Relaxed structures: Pbam Bi2Al4O9(001) on P4mm BaTiO3(100)

1 cell of Bi2Al4O9(001) on 4 of BaTiO3(100), with [100] along [010]; the film is strained by +3.3% and −0.3% in the plane and −0.6% along its normal. The learned potential PET-MAD placed the film on the substrate, for up to three pairs of terminations. DFT then relaxed up to 6 Å on each side of the interface, with the rest of the substrate held and the rest of the film rigid, and the same atoms of each slab alone.

The interface (32 Al, 20 Ba, 16 Bi, 132 O and 20 Ti atoms), relaxed in r2SCAN+rVV10:
220
Lattice="7.9523 0 0 0 8.0758 0 0 0 56" pbc="T T F"
O 1.981 1.968 6.937
O 5.957 1.968 6.937
O 1.981 6.006 6.937
O 5.957 6.006 6.937
Ba 0.01 0.02 6.982
Ba 3.986 0.02 6.982
Ba 0.01 4.058 6.982
Ba 3.986 4.058 6.982
O 3.968 1.98 8.848
O 7.944 1.98 8.848
Ti 2.004 2.074 8.83
Ti 5.98 2.074 8.83
O 1.986 3.969 8.84
O 5.962 3.969 8.84
O 3.968 6.018 8.848
O 7.944 6.018 8.848
Ti 2.004 6.112 8.83
Ti 5.98 6.112 8.83
O 1.986 8.007 8.84
O 5.962 8.007 8.84
Ba 0.004 0.014 10.887
Ba 3.98 0.014 10.887
O 1.986 1.972 10.877
O 5.962 1.972 10.877
Ba 0.004 4.052 10.887
Ba 3.98 4.052 10.887
O 1.986 6.01 10.877
O 5.962 6.01 10.877
O 0 1.974 12.848
O 3.976 1.974 12.848
Ti 1.988 2.087 12.848
Ti 5.964 2.087 12.848
O 1.988 3.953 12.848
O 5.964 3.953 12.848
O 0 6.012 12.848
O 3.976 6.012 12.848
Ti 1.988 6.125 12.848
Ti 5.964 6.125 12.848
O 1.988 7.991 12.848
O 5.964 7.991 12.848
Ba 0 0.013 14.836
Ba 3.976 0.013 14.836
O 1.988 1.974 14.836
O 5.964 1.974 14.836
Ba 0 4.051 14.836
Ba 3.976 4.051 14.836
O 1.988 6.012 14.836
O 5.964 6.012 14.836
O 0 1.974 16.824
O 3.976 1.974 16.824
Ti 1.988 2.087 16.824
Ti 5.964 2.087 16.824
O 1.988 3.953 16.824
O 5.964 3.953 16.824
O 0 6.012 16.824
O 3.976 6.012 16.824
Ti 1.988 6.125 16.824
Ti 5.964 6.125 16.824
O 1.988 7.991 16.824
O 5.964 7.991 16.824
Ba 0 0.013 18.812
Ba 3.976 0.013 18.812
O 1.988 1.974 18.812
O 5.964 1.974 18.812
Ba 0 4.051 18.812
Ba 3.976 4.051 18.812
O 1.988 6.012 18.812
O 5.964 6.012 18.812
O 0.02 1.97 20.813
O 4.002 1.973 20.771
Ti 1.938 2.093 20.805
Ti 5.907 2.102 20.771
O 2 3.939 20.803
O 5.976 3.946 20.796
O 0.043 6.01 20.775
O 4.032 6.008 20.817
Ti 1.93 6.131 20.805
Ti 5.918 6.141 20.774
O 2.002 7.977 20.802
O 5.979 7.987 20.796
Ba 3.959 0.013 22.818
Ba 7.95 0.009 22.846
O 1.996 1.954 22.791
O 5.872 1.991 22.784
Ba 0.004 4.049 22.821
Ba 3.966 4.041 22.846
O 1.996 5.991 22.791
O 6.077 6.03 22.781
O 7.819 1.995 24.602
O 4.114 6.033 24.595
Ti 5.907 6.165 24.648
Ti 6.024 2.128 24.652
Ti 2.033 2.038 24.761
O 1.958 3.908 24.793
O 5.943 3.938 24.794
Ti 1.946 6.076 24.758
O 2.021 7.947 24.794
O 5.988 7.975 24.795
O 3.866 1.901 24.868
O 0.115 5.939 24.867
O 2.6 5.89 26.649
O 1.384 1.853 26.651
Bi 0.934 4.028 26.949
Bi 3.048 8.065 26.948
O 7.147 2.78 27.841
O 4.787 6.818 27.841
O 2.884 3.659 27.947
O 1.098 7.696 27.946
Al 0.223 1.242 28.049
Al 3.759 5.28 28.05
O 6.908 0.479 29.227
O 3.98 1.097 29.182
Al 6.681 3.857 29.2
O 5.026 4.517 29.228
O 0.002 5.134 29.181
Al 5.253 7.896 29.201
Al 2.881 2.484 29.292
Al 1.101 6.522 29.292
O 1.199 1.893 29.452
O 2.783 5.93 29.454
Al 7.921 1.186 30.683
O 6.879 2.831 30.669
Al 4.013 5.224 30.685
O 5.055 6.869 30.669
O 3.083 3.501 30.752
O 0.898 7.538 30.752
O 6.831 0.632 32.142
Bi 1.448 3.868 32.095
O 5.104 4.67 32.144
Bi 2.536 7.906 32.093
O 1.088 1.735 32.154
Bi 5.364 2.511 32.162
O 2.894 5.773 32.156
Bi 6.57 6.549 32.163
Al 0.005 1.193 33.612
O 6.949 2.866 33.561
O 2.977 3.551 33.562
Al 3.979 5.23 33.616
O 4.984 6.904 33.564
O 1.006 7.59 33.559
O 6.862 0.491 34.964
O 3.985 1.191 34.968
O 1.102 1.895 34.962
Al 2.784 2.464 34.966
Al 6.754 3.955 34.964
O 5.073 4.527 34.968
O 7.946 5.235 34.96
O 2.88 5.931 34.966
Al 1.198 6.503 34.964
Al 5.181 7.992 34.966
Al 0.006 1.194 36.314
Al 3.977 5.231 36.318
O 6.954 2.87 36.369
O 2.973 3.552 36.369
O 4.981 6.906 36.37
O 1.008 7.59 36.367
O 6.857 0.63 37.785
O 1.105 1.76 37.785
Bi 5.365 2.531 37.785
Bi 1.392 3.896 37.79
O 5.078 4.668 37.789
O 2.878 5.797 37.789
Bi 6.57 6.567 37.788
Bi 2.59 7.934 37.786
O 6.949 2.866 39.206
O 2.977 3.551 39.207
O 4.984 6.904 39.208
O 1.006 7.59 39.204
Al 0.005 1.193 39.257
Al 3.979 5.23 39.26
O 6.862 0.491 40.608
O 3.985 1.191 40.612
O 1.102 1.895 40.607
Al 2.784 2.464 40.61
Al 6.754 3.955 40.608
O 5.073 4.527 40.612
O 7.946 5.235 40.605
O 2.88 5.931 40.611
Al 1.198 6.503 40.608
Al 5.181 7.992 40.611
Al 0.006 1.194 41.959
O 6.954 2.87 42.013
O 2.973 3.552 42.013
Al 3.977 5.231 41.962
O 4.981 6.906 42.014
O 1.008 7.59 42.012
O 6.857 0.63 43.43
O 1.105 1.76 43.429
Bi 5.365 2.531 43.429
Bi 1.392 3.896 43.434
O 5.078 4.668 43.434
O 2.878 5.797 43.434
Bi 6.57 6.567 43.433
Bi 2.59 7.934 43.431
O 6.999 2.884 44.798
O 4.935 6.923 44.8
Al 0.008 1.202 44.879
O 2.916 3.593 44.916
Al 3.974 5.242 44.882
O 1.068 7.632 44.913
O 6.741 0.584 46.124
O 3.878 1.148 46.108
O 5.193 4.623 46.126
O 0.101 5.192 46.105
Al 6.832 3.969 46.196
Al 5.102 8.005 46.199
Al 2.756 2.467 46.322
Al 1.228 6.508 46.321
O 1.045 1.9 46.398
O 2.936 5.936 46.401
Al 7.704 1.223 47.516
Al 4.229 5.258 47.519
O 6.788 2.905 47.642
O 5.146 6.943 47.647
O 3.386 3.441 47.684
O 0.6 7.483 47.683
Bi 5.045 2.759 48.896
Bi 6.895 6.798 48.897
O 6.879 0.783 49.059
O 5.059 4.819 49.058

The strained slab of Pbam Bi2Al4O9(001) alone (32 Al, 16 Bi and 72 O atoms), relaxed in r2SCAN+rVV10:
120
Lattice="7.9523 0 0 0 8.0758 0 0 0 35.84" pbc="T T F"
O 1.104 1.6 6.654
O 2.879 5.638 6.655
Bi 1.068 3.663 6.824
Bi 2.913 7.701 6.824
O 7.355 2.967 8.015
O 4.577 7.006 8.016
O 2.812 3.516 8.074
O 1.169 7.553 8.073
Al 0.254 1.162 8.191
Al 3.727 5.2 8.192
O 6.909 0.484 9.298
O 5.025 4.52 9.299
Al 6.728 3.94 9.386
Al 5.205 7.978 9.387
Al 2.859 2.445 9.512
Al 1.122 6.483 9.511
O 4.064 1.208 9.599
O 1.213 1.801 9.586
O 7.869 5.247 9.597
O 2.768 5.839 9.587
Al 7.931 1.186 10.824
O 6.872 2.812 10.785
Al 4.003 5.224 10.825
O 5.062 6.85 10.786
O 3.043 3.532 10.908
O 0.939 7.57 10.907
O 6.83 0.625 12.256
O 1.087 1.756 12.29
Bi 5.357 2.494 12.28
Bi 1.42 3.9 12.266
O 5.105 4.663 12.258
O 2.896 5.793 12.292
Bi 6.577 6.532 12.281
Bi 2.563 7.937 12.263
Al 0.005 1.195 13.742
O 6.949 2.869 13.691
O 2.977 3.554 13.692
Al 3.979 5.233 13.746
O 4.985 6.907 13.694
O 1.006 7.593 13.689
O 6.862 0.493 15.094
O 3.985 1.194 15.098
O 1.102 1.898 15.092
Al 2.785 2.467 15.096
Al 6.754 3.958 15.094
O 5.073 4.53 15.098
O 7.947 5.237 15.09
O 2.881 5.933 15.096
Al 1.199 6.506 15.093
Al 5.182 7.995 15.096
Al 0.006 1.196 16.444
Al 3.977 5.234 16.448
O 6.954 2.873 16.499
O 2.973 3.555 16.498
O 4.982 6.909 16.499
O 1.008 7.593 16.497
O 6.857 0.632 17.915
O 1.105 1.763 17.915
Bi 5.366 2.533 17.915
Bi 1.393 3.899 17.92
O 5.079 4.671 17.919
O 2.878 5.8 17.919
Bi 6.57 6.57 17.918
Bi 2.591 7.937 17.916
O 6.949 2.869 19.336
O 2.977 3.554 19.337
O 4.985 6.907 19.338
O 1.006 7.593 19.334
Al 0.005 1.195 19.386
Al 3.979 5.233 19.39
O 6.862 0.493 20.738
O 3.985 1.194 20.742
O 1.102 1.898 20.737
Al 2.785 2.467 20.74
Al 6.754 3.958 20.738
O 5.073 4.53 20.742
O 7.947 5.237 20.735
O 2.881 5.933 20.74
Al 1.199 6.506 20.738
Al 5.182 7.995 20.74
Al 0.006 1.196 22.089
O 6.954 2.873 22.143
O 2.973 3.555 22.143
Al 3.977 5.234 22.092
O 4.982 6.909 22.144
O 1.008 7.593 22.142
O 6.857 0.632 23.56
O 1.105 1.763 23.559
Bi 5.366 2.533 23.559
Bi 1.393 3.899 23.564
O 5.079 4.671 23.564
O 2.878 5.8 23.564
Bi 6.57 6.57 23.563
Bi 2.591 7.937 23.561
O 6.999 2.887 24.928
O 4.935 6.926 24.93
Al 0.008 1.205 25.009
O 2.916 3.595 25.046
Al 3.975 5.244 25.012
O 1.068 7.635 25.043
O 3.878 1.15 26.238
O 0.101 5.194 26.235
O 6.742 0.587 26.254
Al 6.832 3.972 26.326
O 5.193 4.626 26.256
Al 5.103 8.008 26.329
O 1.046 1.902 26.527
Al 2.756 2.469 26.452
O 2.937 5.939 26.531
Al 1.228 6.51 26.451
Al 7.705 1.226 27.646
Al 4.23 5.261 27.649
O 6.789 2.908 27.772
O 3.387 3.444 27.814
O 5.146 6.946 27.777
O 0.6 7.486 27.813
Bi 5.045 2.761 29.026
Bi 6.895 6.801 29.026
O 6.88 0.785 29.188
O 5.06 4.821 29.188

The interface (32 Al, 20 Ba, 16 Bi, 132 O and 20 Ti atoms), relaxed in r2SCAN+rVV10:
220
Lattice="7.9523 0 0 0 8.0758 0 0 0 56" pbc="T T F"
O 0.096 1.929 6.656
O 4.073 1.929 6.656
O 2.035 3.887 6.678
O 6.011 3.887 6.678
O 0.096 5.967 6.656
O 4.073 5.967 6.656
O 2.035 7.925 6.678
O 6.011 7.925 6.678
Ti 1.912 2.096 6.788
Ti 5.888 2.096 6.788
Ti 1.912 6.134 6.788
Ti 5.888 6.134 6.788
Ba 3.957 0.009 8.588
Ba 7.934 0.009 8.588
Ba 3.957 4.047 8.588
Ba 7.934 4.047 8.588
O 2.011 1.966 8.668
O 5.987 1.966 8.668
O 2.011 6.004 8.668
O 5.987 6.004 8.668
O 0.048 1.962 10.656
O 4.024 1.962 10.656
Ti 1.919 2.101 10.673
Ti 5.895 2.101 10.673
O 2.007 3.935 10.658
O 5.984 3.935 10.658
O 0.048 6 10.656
O 4.024 6 10.656
Ti 1.919 6.139 10.673
Ti 5.895 6.139 10.673
O 2.007 7.973 10.658
O 5.984 7.973 10.658
Ba 0 0.013 12.641
Ba 3.976 0.013 12.641
O 1.988 1.974 12.641
O 5.964 1.974 12.641
Ba 0 4.051 12.641
Ba 3.976 4.051 12.641
O 1.988 6.012 12.641
O 5.964 6.012 12.641
O 0 1.974 14.629
O 3.976 1.974 14.629
Ti 1.988 2.087 14.629
Ti 5.964 2.087 14.629
O 1.988 3.953 14.629
O 5.964 3.953 14.629
O 0 6.012 14.629
O 3.976 6.012 14.629
Ti 1.988 6.125 14.629
Ti 5.964 6.125 14.629
O 1.988 7.991 14.629
O 5.964 7.991 14.629
Ba 0 0.013 16.617
Ba 3.976 0.013 16.617
O 1.988 1.974 16.617
O 5.964 1.974 16.617
Ba 0 4.051 16.617
Ba 3.976 4.051 16.617
O 1.988 6.012 16.617
O 5.964 6.012 16.617
O 0 1.974 18.606
O 3.976 1.974 18.606
Ti 1.988 2.087 18.606
Ti 5.964 2.087 18.606
O 1.988 3.953 18.606
O 5.964 3.953 18.606
O 0 6.012 18.606
O 3.976 6.012 18.606
Ti 1.988 6.125 18.606
Ti 5.964 6.125 18.606
O 1.988 7.991 18.606
O 5.964 7.991 18.606
O 1.981 1.969 20.567
O 5.973 1.966 20.625
Ba 0.022 4.074 20.581
Ba 3.947 4.071 20.579
O 1.986 6.013 20.575
O 5.975 6.014 20.566
Ba 0.014 8.061 20.579
Ba 3.955 8.066 20.579
Ti 5.959 2.066 22.493
O 4.028 1.967 22.623
O 6.006 3.925 22.591
O 1.953 3.957 22.611
O 0.019 6.024 22.617
O 3.981 6.045 22.573
Ti 1.968 6.141 22.648
O 1.966 8.008 22.579
Ti 1.925 2.05 22.655
O 7.918 1.957 22.66
Ti 5.971 6.122 22.65
O 5.99 8.039 22.669
Ba 3.97 4.02 24.391
Ba 3.976 0.022 24.493
O 1.963 1.922 24.478
O 5.983 5.941 24.465
Ba 0.038 4.084 24.582
O 2.016 6.059 24.56
Ba 7.886 0.022 24.657
O 5.968 2.058 24.884
O 5.404 8.002 26.83
O 3.463 3.99 26.915
Bi 5.541 2.032 27.07
Bi 3.288 6.051 27.297
O 7.243 1.056 28.167
O 3.437 1.68 28.16
O 1.585 5.065 28.198
O 5.247 5.795 28.28
Al 2.628 3.323 28.371
Al 6.18 7.461 28.369
O 7.428 6.737 29.536
O 2.441 7.306 29.531
Al 3.517 0.633 29.587
Al 7.638 2.074 29.582
O 1.354 2.695 29.555
Al 1.133 6.095 29.578
O 5.204 0.063 29.741
O 6.45 3.371 29.73
O 3.602 4.03 29.748
Al 5.272 4.656 29.661
O 7.464 0.978 31.002
Al 2.369 3.388 31.002
O 1.33 5.041 31.012
Al 6.395 7.432 31.005
O 3.307 1.656 31.053
O 5.437 5.736 31.08
Bi 4.934 2.036 32.404
Bi 3.821 6.083 32.436
Bi 1.017 0.667 32.494
O 1.276 2.827 32.454
O 3.483 3.935 32.465
Bi 7.747 4.702 32.477
O 7.489 6.866 32.455
O 5.285 7.975 32.471
O 7.376 1.028 33.88
O 3.398 1.714 33.875
Al 2.397 3.392 33.928
O 1.388 5.066 33.877
O 5.369 5.751 33.878
Al 6.37 7.43 33.931
O 5.272 0.055 35.282
Al 3.59 0.627 35.279
Al 7.573 2.116 35.282
O 1.302 2.691 35.28
O 6.376 3.391 35.283
O 3.494 4.095 35.278
Al 5.176 4.664 35.282
Al 1.193 6.155 35.28
O 7.465 6.727 35.284
O 2.386 7.435 35.276
Al 2.397 3.393 36.63
Al 6.369 7.431 36.634
O 7.373 1.03 36.685
O 3.4 1.714 36.683
O 1.393 5.07 36.684
O 5.365 5.752 36.684
Bi 1.009 0.691 38.104
Bi 4.982 2.058 38.102
O 1.296 2.83 38.101
O 3.497 3.96 38.101
Bi 7.757 4.73 38.101
Bi 3.784 6.096 38.106
O 7.47 6.868 38.105
O 5.27 7.997 38.105
O 7.376 1.028 39.524
O 3.398 1.714 39.52
O 1.388 5.066 39.522
O 5.369 5.751 39.522
Al 2.397 3.392 39.572
Al 6.37 7.43 39.576
O 5.272 0.055 40.926
Al 3.59 0.627 40.924
Al 7.573 2.116 40.926
O 1.302 2.691 40.924
O 6.376 3.391 40.928
O 3.494 4.095 40.923
Al 5.176 4.664 40.926
Al 1.193 6.155 40.924
O 7.465 6.727 40.928
O 2.386 7.435 40.92
O 7.373 1.03 42.33
O 3.4 1.714 42.328
Al 2.397 3.393 42.275
O 1.393 5.07 42.329
O 5.365 5.752 42.329
Al 6.369 7.431 42.278
Bi 1.009 0.691 43.748
Bi 4.982 2.058 43.746
O 1.296 2.83 43.746
O 3.497 3.96 43.745
Bi 7.757 4.73 43.745
O 7.47 6.868 43.749
O 5.27 7.997 43.75
Bi 3.784 6.096 43.75
O 7.327 1.047 45.116
O 1.438 5.084 45.114
O 3.46 1.756 45.229
Al 2.4 3.402 45.194
O 5.308 5.792 45.231
Al 6.366 7.441 45.198
O 1.181 2.784 46.44
O 6.27 3.348 46.424
O 7.585 6.823 46.441
O 2.492 7.391 46.421
Al 7.494 2.13 46.514
Al 1.271 6.169 46.512
Al 3.619 0.632 46.637
Al 5.148 4.667 46.638
O 5.328 0.06 46.717
O 3.437 4.099 46.713
Al 2.144 3.423 47.832
Al 6.621 7.458 47.834
O 7.538 1.067 47.963
O 2.992 1.607 47.999
O 1.228 5.105 47.958
O 5.778 5.641 48
Bi 1.334 0.922 49.212
Bi 7.436 4.958 49.212
O 1.319 2.982 49.374
O 7.451 7.018 49.374
